Crystal record: CsLa2CAs (P4mm)

CsLa2CAs was derived from CsY2CAs (P4mm; itself a randomly generated crystal) by replacing Y by La.

The geometry is from PBEsol (VASP, 520 eV cutoff) under symmetry constraints. Values from the machine-learned potential PET-OMat-S follow a separate relaxation.

Computing times, on virtual CPUs of a shared server
Method | k-points | One run
PBEsol (VASP) | 8×8×5 | 3.4 min on 1 CPU
PET-OMat-S | n/a | under 1 s on 1 CPU
One run is the wall time to compute the 5-atom cell from scratch, at fixed geometry with those k-points, plus any analysis of its bands, orbitals and charges, which differs between methods.

The density of states is a broadened average over interpolated bands, and can be 20% or more from the value at the Fermi level itself. The formation energy's elemental references include diamond-cubic C.

{"space_group": "P4mm (No. 99)", "abc_angstrom": [5.038, 5.038, 7.267], "angles": [90, 90, 90], "sites": [["C", "1b", 0.5, 0.5, 0.6222], ["As", "1a", 0, 0, 0.3321], ["La", "2c", 0, 0.5, 0.5643], ["Cs", "1b", 0.5, 0.5, 0.0997]]}

Method | Formation energy (eV/atom) | Volume per atom (Å³) | Density of states at E_F (states/eV per atom) | Highest phonon at Γ (cm⁻¹)
PBEsol | −0.155 | 36.88 | 0.57 | 205
PET-OMat-S | −0.267 | 39.46 | n/a | 220

It has no band gap in PBEsol, and the states at the Fermi level are mainly La d and C p. Local-orbital PBE in the program SIESTA disagrees on the density of states at E_F, giving 0.30 states/eV per atom. PBEsol in the program GPAW has no result, as it didn't converge within the allowed steps. PBE in the program GPAW has no result, as it didn't converge within the allowed steps.

At 0 K, PBEsol finds it unstable, with imaginary vibration at the zone centre (down to 309i cm⁻¹).